Relaxed structures from a DFT study of interstitial H in amorphous InGaZnO4 (cooled at 3 K/ps)

They can include metastable forms and reference structures, such as a clean host or a free molecule. Learned potentials proposed many of the starting structures, and made any amorphous part.

A periodic cell (24 Ga, 24 In, 96 O and 24 Zn atoms), relaxed in r2SCAN:
168
Lattice="12.9457 0 0 0 12.9457 0 0 0 12.9457" pbc="T T T"
O 2.94 3.007 0.004
O 10.032 4.484 0.009
Zn 3.329 7.933 0.008
Zn 1.054 2.506 0.134
O 2.258 6.312 0.061
In 11.156 8.432 0.156
O 8.193 0.051 0.285
O 5.189 7.864 0.36
O 12.393 6.65 0.553
Ga 4.543 12.525 0.588
O 9.499 7.456 0.82
In 2.246 10.444 0.793
O 5.104 4.421 0.938
Ga 12.007 4.824 0.931
Ga 9.834 0.598 0.998
Zn 12.366 11.5 1.005
Zn 7.308 1.74 1.273
O 12.331 9.559 1.399
O 7.64 10.052 1.436
In 6.298 5.988 1.539
O 4.325 10.809 1.524
In 4.273 2.506 1.623
Zn 5.782 9.38 1.602
Ga 9.426 3.792 1.659
In 1.169 6.815 1.94
O 2.394 8.606 1.934
Ga 8.637 8.589 1.947
O 10.892 12.372 1.854
O 0.887 1.956 1.97
O 1.178 11.696 2.028
O 3.791 0.488 2.06
O 7.894 4.625 2.149
O 0.598 4.835 2.104
O 9.187 1.956 2.223
O 10.978 4.333 2.426
O 7.103 7.69 2.392
Zn 1.927 0.49 2.567
O 6.091 2.039 2.667
Ga 1.211 3.406 3.03
O 2.997 6.306 3.078
Ga 11.894 9.173 3.126
O 3.099 3.47 3.16
O 9.961 9.089 3.226
O 12.793 7.61 3.428
Ga 3.278 8.095 3.499
O 4.917 8.909 3.516
Zn 4.482 10.906 3.539
O 5.673 5.702 3.629
Zn 11.065 12.148 3.703
Ga 3.949 4.967 3.868
Ga 5.859 0.869 4.038
Zn 1.091 11.294 4
O 12.241 10.662 4.134
In 7.707 4.771 4.183
O 5.916 11.998 4.178
Zn 9.297 1.72 4.295
Zn 11.393 4.378 4.314
In 6.487 7.707 4.4
O 1.331 0.287 4.561
O 0.135 3.36 4.555
O 8.448 6.671 4.622
O 2.912 10.947 4.739
O 9.483 3.605 4.901
Ga 9.324 9.671 4.867
O 11.051 0.753 4.991
O 7.534 1.06 5.033
O 4.332 1.342 4.983
O 9.457 11.531 4.961
O 2.365 8.013 5.058
O 7.495 9.516 5.096
In 0.388 7.102 5.354
Zn 7.406 11.822 5.411
O 11.393 5.982 5.455
In 0.172 1.65 5.668
O 3.928 4.491 5.659
O 6.764 4.125 5.823
Ga 9.775 6.791 5.879
In 3.025 12.829 5.885
Ga 3.854 2.724 6.155
O 9.994 8.612 6.213
Ga 10.402 12.469 6.309
Zn 6.879 2.28 6.408
O 6.007 7.361 6.381
In 2.181 9.57 6.399
O 0.23 8.827 6.479
O 2.281 1.914 6.756
Ga 9.418 3.87 6.779
O 0.883 5.726 6.82
In 5.495 5.394 6.881
In 7.109 9.092 7.143
O 9.128 5.649 7.221
O 11.421 11.229 7.163
O 1.818 11.494 7.172
O 11.175 3.603 7.259
O 7.665 11.356 7.3
O 5.21 2.453 7.42
Zn 12.025 5.33 7.446
O 9.863 0.627 7.642
O 4.324 12.712 7.642
O 12.818 1.105 7.696
O 8.262 2.777 7.689
In 11.546 9.15 7.672
O 2.994 8.361 7.928
O 11.462 7.072 8.229
O 5.495 9.832 8.167
Zn 6.027 11.699 8.236
Zn 11.128 2 8.336
O 3.886 5.494 8.322
In 2.068 6.444 8.271
In 0.015 11.982 8.356
O 7.93 8.136 8.746
Zn 3.047 11.687 8.722
In 1.583 1.944 8.85
O 6.473 5.228 8.818
Ga 4.892 1.293 8.86
In 8.348 6.079 9.115
Ga 4.346 8.791 9.087
O 0.162 10.076 9.302
In 9.237 12.501 9.258
Ga 7.614 2.916 9.373
O 0.92 3.796 9.375
O 10.401 9.324 9.5
O 1.603 12.704 9.609
O 3.403 1.805 9.785
Ga 4.936 5.601 9.793
O 5.646 12.726 9.855
Ga 11.159 7.268 10.015
O 3.5 10.24 9.977
O 11.308 12.423 9.963
O 6.031 2.362 10.078
O 1.805 7.253 10.118
Ga 8.64 9.171 10.111
O 11.261 2.61 10.203
O 8.592 4.228 10.215
O 8.496 1.308 10.26
O 5.058 7.47 10.295
Zn 1.629 9.238 10.293
O 8.292 11.072 10.338
Ga 12.539 3.919 10.597
O 12.056 5.693 10.561
O 9.436 7.015 10.686
In 11.653 10.482 10.861
Zn 4.649 11.38 11.015
Zn 11.821 0.882 11.232
O 4.647 4.568 11.249
O 12.16 8.295 11.268
Zn 4.031 2.512 11.411
In 6.785 0.769 11.491
In 9.559 2.895 11.542
Ga 1.502 12.638 11.473
O 0.73 1.338 11.577
O 7.468 8.964 11.565
In 0.635 6.643 11.685
Ga 6.24 7.665 11.778
O 0.173 11.499 12.14
Zn 6.344 4.127 12.195
O 2.05 9.109 12.193
O 3.071 12.076 12.309
O 12.882 3.979 12.446
O 7.046 6.051 12.358
Zn 9.043 6.118 12.396
O 10.169 10.215 12.366
O 5.945 11.737 12.383
In 8.066 10.896 12.539
O 7.629 2.757 12.588
O 10.689 1.515 12.654
O 5.154 1.321 12.783
Zn 3.45 4.879 12.863

A periodic cell (24 Ga, 1 H, 24 In, 96 O and 24 Zn atoms, charge -1), relaxed in r2SCAN:
169
Lattice="12.9457 0 0 0 12.9457 0 0 0 12.9457" pbc="T T T"
O 10.102 4.385 0.007
O 2.322 6.398 0.013
O 5.418 1.157 0.129
Zn 3.443 4.91 0.09
O 5.217 7.861 0.128
In 11.127 8.416 0.11
Zn 1.019 2.471 0.248
O 8.203 12.917 0.309
O 12.404 6.631 0.521
Ga 4.606 12.44 0.626
O 9.519 7.4 0.82
In 2.312 10.351 0.824
O 5.092 4.353 0.943
Ga 9.832 0.539 0.989
Ga 12.021 4.822 0.984
Zn 12.365 11.408 0.955
Zn 7.22 1.607 1.247
O 12.321 9.476 1.39
O 7.614 9.983 1.412
Zn 5.759 9.253 1.511
O 4.366 10.737 1.529
In 4.279 2.417 1.558
Ga 9.463 3.664 1.628
In 6.405 5.806 1.61
O 10.944 12.347 1.831
In 1.199 6.884 1.897
Ga 8.623 8.536 1.919
O 1.179 11.669 1.955
O 3.752 0.432 2.066
O 0.833 1.968 2.073
O 0.633 4.887 2.128
O 9.192 1.87 2.241
O 7.99 4.534 2.226
O 2.217 8.724 2.179
O 7.072 7.63 2.348
O 10.993 4.262 2.445
Zn 1.892 0.467 2.523
O 6.094 2.091 2.717
O 3.031 6.306 3.049
Ga 1.224 3.447 3.064
O 3.112 3.457 3.102
Ga 11.881 9.095 3.118
O 9.94 9.053 3.2
O 12.745 7.517 3.441
O 4.908 8.85 3.52
Zn 4.516 10.834 3.535
Ga 3.249 8.079 3.57
O 5.701 5.639 3.657
Zn 11.075 12.085 3.676
Ga 3.96 4.937 3.827
Zn 1.099 11.231 3.895
Ga 5.861 0.87 4.023
O 12.252 10.6 4.1
O 5.904 11.993 4.131
In 7.784 4.699 4.235
Zn 9.297 1.689 4.279
Zn 11.38 4.372 4.334
In 6.498 7.661 4.371
O 1.307 0.23 4.512
O 0.147 3.388 4.593
O 8.452 6.631 4.641
O 2.903 10.904 4.711
Ga 9.304 9.631 4.841
O 9.448 11.496 4.924
O 11.049 0.71 4.965
O 7.546 1.008 5.027
O 4.323 1.317 4.958
O 9.528 3.554 4.973
O 7.476 9.474 5.064
O 2.364 7.934 5.151
In 0.368 7.053 5.374
Zn 7.392 11.8 5.354
O 11.37 5.946 5.515
In 0.133 1.594 5.576
O 3.882 4.461 5.635
O 6.708 4.016 5.76
In 3.009 12.806 5.816
Ga 9.746 6.777 5.949
Ga 3.874 2.685 6.131
O 10.024 8.597 6.165
In 2.066 9.623 6.348
Ga 10.37 12.436 6.28
Zn 6.922 2.213 6.422
O 6 7.333 6.362
O 0.169 8.793 6.466
O 2.257 1.918 6.675
In 5.479 5.357 6.773
Ga 9.438 3.878 6.852
O 0.893 5.74 6.929
In 7.018 9.112 7.123
O 11.417 11.213 7.11
O 1.729 11.565 7.118
O 7.572 11.327 7.226
O 9.05 5.643 7.269
O 5.22 2.414 7.408
O 11.188 3.631 7.362
Zn 12.006 5.368 7.49
O 9.865 0.577 7.636
O 12.783 1.128 7.638
O 4.289 12.729 7.586
O 8.313 2.704 7.698
In 11.497 9.151 7.681
O 2.92 8.538 7.91
In 2.16 6.604 8.236
O 11.397 7.086 8.218
Zn 5.97 11.741 8.187
Zn 11.079 1.973 8.344
O 4 5.673 8.325
O 5.497 9.852 8.285
In 12.889 11.995 8.349
O 6.509 4.798 8.594
O 8.115 8.21 8.577
In 1.561 1.864 8.708
Zn 2.956 11.842 8.661
Ga 4.923 1.353 8.919
Ga 7.434 3.195 9.223
In 8.155 6.165 9.172
Ga 4.189 8.986 9.152
O 0.116 10.077 9.258
In 9.242 12.522 9.305
O 10.378 9.424 9.486
O 1.485 12.766 9.627
O 3.358 1.781 9.705
Ga 5.131 5.451 9.733
O 5.633 12.767 9.826
O 1.311 3.553 9.897
O 3.319 10.472 9.94
Ga 11.156 7.125 10.009
Ga 8.617 9.244 10.02
O 11.314 12.437 9.964
O 6.06 2.401 10.107
O 1.809 7.305 10.122
O 11.336 2.577 10.207
O 8.576 4.255 10.201
O 6.269 6.825 10.166
O 8.526 1.236 10.333
Zn 1.55 9.307 10.299
O 8.231 11.089 10.309
O 12.225 5.593 10.391
H 4.309 8.083 10.443
Ga 12.619 3.822 10.696
O 9.477 6.895 10.695
In 11.632 10.472 10.845
Zn 3.089 3.135 10.987
Zn 4.602 11.439 10.987
O 4.522 4.586 11.208
O 12.126 8.217 11.218
Zn 11.815 0.851 11.286
In 6.779 0.786 11.466
In 9.492 2.839 11.472
Ga 1.508 12.583 11.513
O 7.658 8.905 11.583
In 0.644 6.617 11.666
O 0.685 1.222 11.797
Ga 6.551 7.49 11.837
O 0.197 11.378 12.097
Zn 6.229 3.993 12.171
O 2.051 9.096 12.176
Zn 3.48 7.879 12.294
O 5.941 11.638 12.318
O 3.092 12.064 12.346
Zn 9.128 5.994 12.41
O 10.212 10.262 12.403
O 12.92 3.984 12.519
In 8.052 10.864 12.524
O 7.633 2.747 12.624
O 7.173 5.867 12.582
O 10.648 1.513 12.657
O 2.888 3.031 12.921

A periodic cell (24 Ga, 1 H, 24 In, 96 O and 24 Zn atoms, charge -1), relaxed in HSE06:
169
Lattice="12.9457 0 0 0 12.9457 0 0 0 12.9457" pbc="T T T"
O 10.079 4.374 0.013
O 2.317 6.393 0.01
O 5.407 1.156 0.104
Zn 3.455 4.911 0.072
O 5.213 7.913 0.091
In 11.129 8.425 0.108
Zn 1.033 2.477 0.243
O 8.208 12.898 0.335
O 12.418 6.632 0.527
Ga 4.596 12.447 0.612
O 9.533 7.413 0.815
In 2.329 10.346 0.834
O 5.098 4.365 0.947
Ga 9.832 0.536 0.998
Ga 12.034 4.827 0.995
Zn 12.37 11.4 0.963
Zn 7.216 1.579 1.228
O 12.299 9.473 1.398
O 7.618 9.961 1.391
In 4.284 2.422 1.542
Zn 5.756 9.26 1.496
O 4.362 10.75 1.529
Ga 9.474 3.66 1.638
In 6.437 5.776 1.636
O 10.957 12.362 1.84
In 1.204 6.876 1.907
Ga 8.624 8.527 1.921
O 3.738 0.45 2.03
O 1.192 11.655 1.952
O 0.85 1.977 2.071
O 0.638 4.888 2.142
O 9.205 1.874 2.244
O 2.227 8.705 2.163
O 8.004 4.52 2.263
O 10.997 4.277 2.444
O 7.081 7.612 2.351
Zn 1.888 0.463 2.516
O 6.083 2.06 2.692
Ga 1.234 3.445 3.067
O 3.121 3.465 3.091
O 3.021 6.307 3.08
Ga 11.874 9.087 3.122
O 9.935 9.044 3.208
O 12.758 7.523 3.45
O 4.906 8.844 3.512
Zn 4.516 10.829 3.543
Ga 3.245 8.081 3.57
O 5.702 5.639 3.659
Zn 11.062 12.072 3.684
Ga 3.965 4.936 3.828
Zn 1.097 11.236 3.892
Ga 5.857 0.867 4.018
O 12.253 10.593 4.092
O 5.913 11.993 4.107
Zn 9.295 1.695 4.281
Zn 11.394 4.375 4.336
In 7.808 4.716 4.262
In 6.497 7.66 4.362
O 1.307 0.229 4.517
O 0.148 3.361 4.59
O 8.459 6.635 4.66
O 2.902 10.914 4.725
Ga 9.304 9.619 4.85
O 9.452 11.482 4.943
O 11.044 0.696 4.984
O 7.538 1.016 5.018
O 4.319 1.301 4.955
O 9.533 3.56 4.989
O 2.346 7.973 5.14
O 7.483 9.447 5.061
Zn 7.391 11.792 5.334
In 0.37 7.083 5.383
O 11.379 5.955 5.517
In 0.128 1.576 5.57
O 3.897 4.447 5.632
O 6.713 4.038 5.763
In 2.999 12.807 5.821
Ga 9.756 6.78 5.96
Ga 3.88 2.672 6.126
O 10.035 8.595 6.171
O 5.995 7.328 6.341
Ga 10.367 12.429 6.301
Zn 6.936 2.231 6.414
In 2.052 9.635 6.352
O 0.16 8.813 6.469
O 2.261 1.914 6.673
In 5.472 5.366 6.764
Ga 9.449 3.889 6.866
O 0.905 5.778 6.93
In 7.006 9.105 7.113
O 11.417 11.215 7.133
O 1.718 11.568 7.12
O 7.53 11.297 7.192
O 9.064 5.651 7.284
O 5.227 2.394 7.389
O 11.19 3.643 7.379
Zn 12.021 5.379 7.482
O 12.789 1.126 7.629
O 4.273 12.725 7.58
O 9.864 0.561 7.663
O 8.318 2.718 7.703
In 11.498 9.153 7.69
O 2.893 8.545 7.903
In 2.163 6.618 8.247
O 11.418 7.094 8.23
Zn 5.948 11.72 8.173
Zn 11.091 1.978 8.347
O 4.003 5.701 8.32
O 5.478 9.832 8.255
In 12.888 11.995 8.358
O 6.499 4.818 8.581
O 8.098 8.216 8.575
In 1.561 1.861 8.696
Zn 2.941 11.844 8.664
Ga 4.918 1.336 8.896
Ga 4.174 8.985 9.13
Ga 7.409 3.219 9.204
In 8.155 6.172 9.177
O 0.109 10.089 9.272
In 9.272 12.543 9.355
O 10.384 9.411 9.491
O 1.476 12.774 9.629
O 3.358 1.789 9.672
Ga 5.13 5.471 9.726
O 5.621 12.757 9.812
O 1.291 3.521 9.899
O 3.323 10.465 9.931
Ga 11.164 7.118 10.015
Ga 8.619 9.255 10.004
O 11.326 12.439 9.978
O 6.062 2.378 10.069
O 1.807 7.308 10.129
O 11.321 2.588 10.218
O 8.541 4.249 10.21
O 6.289 6.81 10.187
Zn 1.552 9.314 10.305
O 8.251 11.094 10.304
O 8.521 1.216 10.374
O 12.247 5.597 10.408
H 4.321 8.048 10.391
Ga 12.611 3.822 10.709
O 9.488 6.864 10.684
In 11.626 10.473 10.845
Zn 3.101 3.125 10.972
Zn 4.6 11.44 10.987
O 4.531 4.586 11.19
O 12.12 8.212 11.229
Zn 11.814 0.87 11.302
In 6.753 0.79 11.448
In 9.465 2.836 11.479
Ga 1.496 12.571 11.515
O 7.674 8.909 11.568
In 0.644 6.634 11.673
O 0.685 1.205 11.82
Ga 6.559 7.506 11.843
O 0.182 11.378 12.094
Zn 6.237 4.02 12.18
O 2.056 9.115 12.184
Zn 3.465 7.877 12.294
O 5.946 11.646 12.314
O 3.087 12.056 12.335
Zn 9.13 5.997 12.415
O 10.215 10.261 12.394
O 12.899 3.97 12.531
In 8.055 10.864 12.52
O 7.614 2.742 12.617
O 7.171 5.89 12.611
O 10.619 1.51 12.653
O 2.901 3.037 12.908

A periodic cell (24 Ga, 24 In, 96 O and 24 Zn atoms), relaxed in r2SCAN:
168
Lattice="12.9457 0 0 0 12.9457 0 0 0 12.9457" pbc="T T T"
Zn 3.452 4.862 0.066
O 2.286 6.3 0.124
Zn 3.374 7.92 0.086
In 11.133 8.378 0.124
O 5.46 1.144 0.151
Zn 1.029 2.416 0.271
O 5.23 7.835 0.341
O 8.218 12.927 0.312
O 12.42 6.623 0.517
Ga 4.638 12.422 0.653
O 9.491 7.386 0.801
In 2.239 10.413 0.777
O 5.125 4.351 0.894
Ga 9.837 0.575 0.988
Ga 11.99 4.812 0.955
Zn 12.371 11.453 1
Zn 7.223 1.65 1.263
O 12.317 9.504 1.377
O 7.666 10.007 1.444
In 6.353 5.91 1.482
In 4.3 2.417 1.559
Ga 9.399 3.707 1.553
Zn 5.813 9.333 1.607
O 4.339 10.734 1.558
O 10.93 12.366 1.849
Ga 8.642 8.528 1.93
In 1.155 6.798 1.965
O 2.404 8.579 1.953
O 1.184 11.656 2.034
O 3.796 0.429 2.094
O 0.865 1.913 2.095
O 7.927 4.607 2.118
O 9.159 1.907 2.218
O 0.551 4.838 2.192
O 10.923 4.281 2.395
O 7.091 7.642 2.357
Zn 1.949 0.447 2.598
O 6.101 2.131 2.754
Ga 1.224 3.404 3.077
O 3.115 3.442 3.097
O 2.999 6.27 3.104
Ga 11.883 9.142 3.106
O 9.961 9.04 3.212
O 12.778 7.585 3.443
Ga 3.283 8.057 3.523
O 5.693 5.643 3.595
O 4.923 8.86 3.552
Zn 4.502 10.859 3.562
Zn 11.076 12.115 3.699
Ga 3.979 4.908 3.833
Ga 5.865 0.874 4.034
Zn 1.098 11.261 3.993
In 7.702 4.679 4.142
O 12.249 10.616 4.131
O 5.928 11.996 4.137
Zn 9.295 1.689 4.257
Zn 11.377 4.338 4.267
In 6.512 7.651 4.378
O 1.341 0.236 4.59
O 0.132 3.355 4.597
O 8.444 6.599 4.563
Ga 9.33 9.647 4.845
O 2.923 10.923 4.755
O 9.489 3.558 4.908
O 9.473 11.503 4.949
O 11.054 0.718 5
O 7.551 1.025 5.047
O 4.372 1.317 5.041
O 2.324 8.002 5.062
O 7.506 9.467 5.065
O 11.39 5.943 5.442
In 0.374 7.067 5.363
Zn 7.41 11.815 5.373
In 0.133 1.595 5.629
O 3.946 4.454 5.638
O 6.785 4.088 5.829
Ga 9.758 6.757 5.817
In 3.051 12.809 5.899
Ga 3.9 2.702 6.194
O 10.012 8.57 6.176
Ga 10.394 12.432 6.323
Zn 6.914 2.228 6.427
O 6.049 7.344 6.382
In 2.15 9.588 6.385
O 0.253 8.721 6.603
O 2.298 1.91 6.733
Ga 9.406 3.834 6.78
In 5.509 5.386 6.827
O 0.864 5.707 6.883
In 7.119 9.114 7.128
O 11.479 11.202 7.112
O 9.099 5.628 7.166
O 7.655 11.326 7.24
O 1.829 11.502 7.194
O 11.161 3.59 7.295
Zn 11.964 5.34 7.409
O 5.258 2.484 7.485
O 9.88 0.576 7.679
O 12.824 1.095 7.691
O 8.245 2.784 7.746
In 11.506 9.123 7.694
O 4.354 12.727 7.671
O 3.093 8.42 7.857
In 2.115 6.577 8.191
O 5.574 9.867 8.241
Zn 6.078 11.747 8.248
O 3.926 5.56 8.264
O 11.345 7.03 8.253
Zn 11.106 1.977 8.359
In 0.012 11.948 8.374
O 7.969 8.15 8.735
Zn 3.077 11.716 8.735
In 1.609 1.809 8.762
O 6.515 5.164 8.842
Ga 4.966 1.353 8.966
In 8.468 6.155 9.079
Ga 4.383 8.831 9.09
Ga 7.354 3.391 9.224
O 0.195 10.048 9.313
O 10.375 9.508 9.44
In 9.309 12.477 9.353
O 1.595 12.672 9.648
O 3.403 1.747 9.767
Ga 4.917 5.673 9.774
O 1.35 3.531 9.908
O 5.702 12.78 9.887
O 3.51 10.255 9.985
O 11.39 12.414 9.999
O 8.675 4.294 10.14
Ga 11.273 7.074 10.06
O 1.93 7.305 10.08
Ga 8.666 9.218 10.093
O 6.108 2.465 10.151
O 11.378 2.611 10.202
O 5.127 7.498 10.253
Zn 1.687 9.285 10.302
O 8.23 11.065 10.336
O 8.615 1.176 10.407
O 12.373 5.625 10.468
Ga 12.68 3.83 10.736
O 9.552 6.975 10.706
In 11.695 10.446 10.869
Zn 3.083 3.144 10.986
Zn 4.686 11.386 11.014
O 4.48 4.636 11.187
O 12.164 8.244 11.229
Zn 11.827 0.879 11.289
In 9.522 2.845 11.442
In 6.853 0.803 11.499
Ga 1.542 12.579 11.522
O 7.561 8.889 11.575
In 0.771 6.767 11.695
O 0.718 1.218 11.758
Ga 6.286 7.639 11.765
Zn 6.193 3.961 12.092
O 2.032 9.002 12.214
O 0.274 11.351 12.173
O 7.009 5.969 12.279
O 10.189 10.179 12.343
O 3.125 12.026 12.344
Zn 9.005 6.039 12.366
O 5.963 11.594 12.384
In 8.063 10.868 12.541
O 7.653 2.788 12.615
O 12.88 3.887 12.567
O 10.682 1.546 12.673
O 2.902 2.986 12.925
O 10.045 4.445 12.887

A periodic cell (24 Ga, 1 H, 24 In, 96 O and 24 Zn atoms, charge +1), relaxed in r2SCAN:
169
Lattice="12.9457 0 0 0 12.9457 0 0 0 12.9457" pbc="T T T"
O 10.077 4.492 0.017
In 11.119 8.299 0.033
O 5.459 1.192 0.147
Zn 3.463 4.891 0.063
O 2.244 6.321 0.079
O 8.26 0.011 0.231
Zn 1.011 2.462 0.245
O 5.151 7.764 0.389
O 12.37 6.583 0.508
Ga 4.592 12.46 0.46
O 9.464 7.383 0.802
In 2.351 10.484 0.812
O 5.127 4.336 0.876
Ga 9.827 0.614 1.015
Ga 11.942 4.787 0.983
Zn 12.383 11.463 1.015
Zn 7.189 1.747 1.287
O 12.182 9.511 1.297
In 6.292 5.922 1.505
O 7.649 9.997 1.472
O 4.432 10.783 1.462
In 4.259 2.421 1.576
Ga 9.364 3.732 1.619
Zn 5.789 9.278 1.625
O 10.863 12.32 1.817
In 1.144 6.792 1.933
O 2.382 8.602 1.875
Ga 8.625 8.505 1.951
O 1.152 11.639 2.036
O 3.789 0.415 2.057
O 0.846 1.922 2.06
O 0.547 4.82 2.137
O 9.118 1.917 2.237
O 7.903 4.652 2.151
O 10.921 4.235 2.438
O 7.064 7.647 2.394
Zn 1.941 0.448 2.555
O 6.062 2.17 2.776
Ga 11.845 9.137 3.05
Ga 1.203 3.401 3.07
O 3.089 3.472 3.11
O 2.958 6.301 3.098
O 9.935 9.008 3.226
O 12.794 7.611 3.407
Ga 3.245 8.097 3.488
O 4.884 8.908 3.523
Zn 4.478 10.933 3.491
O 5.65 5.688 3.622
Zn 11.053 12.116 3.672
Ga 3.938 4.943 3.863
Ga 5.841 0.895 4.042
Zn 1.059 11.266 3.998
O 12.217 10.605 4.078
O 5.912 12.016 4.127
In 7.668 4.74 4.175
Zn 9.265 1.713 4.293
Zn 11.357 4.346 4.315
In 6.461 7.709 4.428
O 1.299 0.246 4.574
O 0.121 3.369 4.592
O 8.397 6.651 4.636
O 2.901 10.946 4.73
Ga 9.306 9.63 4.85
O 9.465 3.592 4.918
O 9.465 11.492 4.916
O 11.03 0.728 4.969
O 4.344 1.317 5.049
O 7.522 1.048 5.056
O 2.342 8.037 5.068
O 7.481 9.502 5.123
In 0.364 7.103 5.347
Zn 7.441 11.784 5.275
O 11.374 5.976 5.444
In 0.105 1.61 5.624
O 3.954 4.474 5.661
O 6.791 4.148 5.875
Ga 9.741 6.772 5.87
In 2.992 12.816 5.892
Ga 3.884 2.717 6.19
O 9.97 8.591 6.209
Ga 10.392 12.428 6.283
Zn 6.891 2.283 6.427
O 5.997 7.445 6.448
In 2.145 9.615 6.397
O 0.255 8.751 6.591
O 2.282 1.914 6.727
Ga 9.413 3.867 6.789
In 5.514 5.434 6.89
O 0.864 5.748 6.862
O 11.511 11.218 7.039
O 9.124 5.643 7.231
In 7.178 9.129 7.239
O 7.667 11.34 7.199
O 11.173 3.58 7.283
O 1.836 11.498 7.256
Zn 11.978 5.34 7.412
O 5.235 2.48 7.48
O 9.824 0.564 7.621
O 4.261 12.677 7.649
O 12.817 1.093 7.686
O 8.277 2.761 7.712
In 11.495 9.151 7.672
Zn 5.974 11.903 7.79
O 3.039 8.524 8.003
In 2.092 6.608 8.202
O 11.392 7.07 8.217
Zn 11.077 1.935 8.318
O 3.871 5.586 8.271
In 12.936 11.954 8.353
O 5.724 9.955 8.569
In 1.649 1.773 8.747
O 7.977 8.144 8.841
O 6.45 5.288 8.863
Zn 3.063 11.746 8.874
Ga 5.053 1.452 9.013
In 8.352 6.11 9.126
Ga 4.379 8.863 9.179
In 9.103 12.49 9.238
O 0.099 10.05 9.31
Ga 7.709 2.949 9.413
O 10.302 9.588 9.351
O 6.135 0.001 9.535
O 1.529 12.678 9.677
O 3.446 1.669 9.798
Ga 4.881 5.674 9.778
O 1.368 3.503 9.874
O 11.208 12.434 9.931
Ga 11.248 7.023 10.004
O 11.318 2.514 10.186
O 8.721 4.282 10.186
O 1.752 7.105 10.16
O 3.802 10.413 10.156
O 8.578 1.374 10.289
O 6.12 2.573 10.252
O 12.162 5.431 10.318
O 4.982 7.503 10.341
Ga 8.76 9.12 10.28
Zn 6.026 11.013 10.344
O 8.129 11.075 10.345
Zn 1.179 8.946 10.448
Ga 12.658 3.664 10.643
O 9.532 7.057 10.731
In 11.552 10.511 10.799
Zn 3.104 3.11 10.989
H 3.273 10.181 10.986
O 4.416 4.647 11.191
O 12.233 8.141 11.176
Zn 11.749 0.78 11.28
In 6.856 0.829 11.527
O 7.313 9.003 11.532
In 9.61 2.911 11.554
Ga 1.442 12.641 11.555
O 0.624 1.31 11.706
In 0.631 6.229 11.684
Ga 6.199 7.62 11.802
Zn 6.186 3.96 12.034
O 2.342 9.33 11.994
O 9.953 9.899 12.069
O 0.035 11.485 12.1
O 6.009 11.742 12.148
O 6.993 5.978 12.275
Zn 8.969 6.046 12.384
O 0.006 4.046 12.468
O 2.927 12.158 12.492
In 8.023 10.896 12.613
O 10.727 1.568 12.719
O 7.704 2.825 12.651
O 2.878 3.012 12.926
Zn 3.299 7.936 12.89
